Relaxed crystal structures

Mg2BiN (R-3m), relaxed in r2SCAN:
{"group": "R-3m", "cell": {"a": 3.307, "c": 22.271}, "sites": [["Mg", "6c", 0, 0, 0.2117], ["Bi", "3a", 0, 0, 0], ["N", "3b", 0, 0, 0.5]]}

Mg2BiN (Cmcm), relaxed in r2SCAN:
{"group": "Cmcm", "cell": {"a": 3.205, "b": 22.935, "c": 4.12}, "sites": [["Mg", "4c", 0, 0.7704, 0.25], ["Mg", "4c", 0, 0.6479, 0.25], ["Bi", "4c", 0, 0.9392, 0.25], ["N", "4c", 0, 0.2081, 0.25]]}

K3BN2 (P21/c), relaxed in r2SCAN:
{"group": "P2_1/c", "cell": {"a": 6.446, "b": 8.633, "c": 8.966, "beta": 110.92}, "sites": [["K", "4e", 0.2416, 0.0308, 0.3824], ["K", "4e", 0.2541, 0.0392, 0.9928], ["K", "4e", 0.2493, 0.7027, 0.1858], ["B", "4e", 0.2135, 0.1772, 0.6787], ["N", "4e", 0.023, 0.2399, 0.1319], ["N", "4e", 0.4045, 0.0949, 0.7259]]}
